Relaxed crystal structures

V15CuC16 (Im-3m), no spin, relaxed in r2SCAN:
{"group": "Im-3m", "cell": {"a": 8.299}, "sites": [["Cu", "2a", 0, 0, 0], ["V", "6b", 0, 0.5, 0.5], ["V", "24h", 0, 0.2495, 0.2495], ["C", "12e", 0.2529, 0, 0], ["C", "12d", 0.25, 0, 0.5], ["C", "8c", 0.25, 0.25, 0.25]]}

VW4C5 (P63/mmc), relaxed in r2SCAN:
{"group": "P6_3/mmc", "cell": {"a": 2.93, "c": 27.164}, "sites": [["V", "2a", 0, 0, 0], ["W", "4f", "2/3", "1/3", 0.0938], ["W", "4f", "2/3", "1/3", 0.1978], ["C", "4f", "1/3", "2/3", 0.0452], ["C", "4f", "1/3", "2/3", 0.1465], ["C", "2c", "1/3", "2/3", 0.25]]}

Ti4V2C5 (C2/m), relaxed in r2SCAN:
{"group": "C2/m", "cell": {"a": 5.275, "b": 8.986, "c": 5.247, "beta": 110.6}, "sites": [["V", "4i", 0.2278, 0, 0.2738], ["Ti", "8j", 0.2578, 0.3233, 0.2511], ["C", "2c", 0, 0, 0.5], ["C", "4h", 0, 0.6617, 0.5], ["C", "4g", 0, 0.1615, 0]]}

Ti3V3C5 (Cm), relaxed in r2SCAN:
{"group": "Cm", "cell": {"a": 5.207, "b": 8.96, "c": 5.192, "beta": 109.65}, "sites": [["Ti", "2a", 0.238, 0, 0.255], ["Ti", "4b", 0.2565, 0.3252, 0.2362], ["V", "2a", 0.7731, 0, 0.7192], ["V", "4b", 0.7274, 0.3173, 0.7299], ["C", "2a", 0.0026, 0, 0.4965], ["C", "4b", 0, 0.6656, 0.4957], ["C", "4b", 0.9947, 0.1667, 0.9767]]}

Ti12V24CuC30 (C2/m), no spin, relaxed in r2SCAN:
{"group": "C2/m", "cell": {"a": 15.452, "b": 9.025, "c": 10.256, "beta": 108.83}, "sites": [["Cu", "2b", 0, 0.5, 0], ["Ti", "4i", 0.0798, 0, 0.1309], ["Ti", "4i", 0.4086, 0, 0.1382], ["Ti", "4i", 0.747, 0, 0.1305], ["Ti", "4i", 0.0799, 0, 0.63], ["Ti", "4i", 0.4132, 0, 0.6307], ["Ti", "4i", 0.7469, 0, 0.6257], ["V", "8j", 0.092, 0.3132, 0.1301], ["V", "8j", 0.4225, 0.3204, 0.1286], ["V", "8j", 0.756, 0.3193, 0.1287], ["V", "8j", 0.0898, 0.3185, 0.6263], ["V", "8j", 0.4229, 0.3199, 0.6274], ["V", "8j", 0.7558, 0.3192, 0.6274], ["C", "4i", -0.0004, 0, 0.2501], ["C", "4i", 0.331, 0, 0.2547], ["C", "4i", 0.668, 0, 0.2516], ["C", "8j", -0.0004, 0.6696, 0.2512], ["C", "8j", 0.3333, 0.6683, 0.2506], ["C", "8j", 0.6679, 0.6659, 0.2529], ["C", "4g", 0, 0.1686, 0], ["C", "4h", 0, 0.1703, 0.5], ["C", "8j", 0.3326, 0.1719, 0.0005], ["C", "8j", 0.3337, 0.1712, 0.5011]]}

Ti2V4C5 (P3112), relaxed in r2SCAN:
{"group": "P3_112", "cell": {"a": 5.15, "c": 14.506}, "sites": [["Ti", "6c", 0.1056, 0.2361, 0.4209], ["V", "6c", 0.4661, 0.8881, 0.4174], ["V", "6c", 0.7455, 0.5293, 0.4184], ["C", "3a", 0.444, 0.556, "1/3"], ["C", "3a", 0.7727, 0.2273, "1/3"], ["C", "3b", 0.1162, 0.8838, "5/6"], ["C", "3b", 0.4467, 0.5533, "5/6"], ["C", "3b", 0.7773, 0.2227, "5/6"]]}

Ti2V4C5 (P2/m), relaxed in r2SCAN:
{"group": "P2/m", "cell": {"a": 5.147, "b": 2.969, "c": 7.194, "beta": 90.2}, "sites": [["Ti", "1a", 0, 0, 0], ["Ti", "1e", 0.5, 0.5, 0], ["V", "2m", 0.6776, 0, 0.3279], ["V", "2n", 0.1525, 0.5, 0.3353], ["C", "2m", 0.3373, 0, 0.1822], ["C", "2n", 0.8315, 0.5, 0.1793], ["C", "1c", 0, 0, 0.5]]}
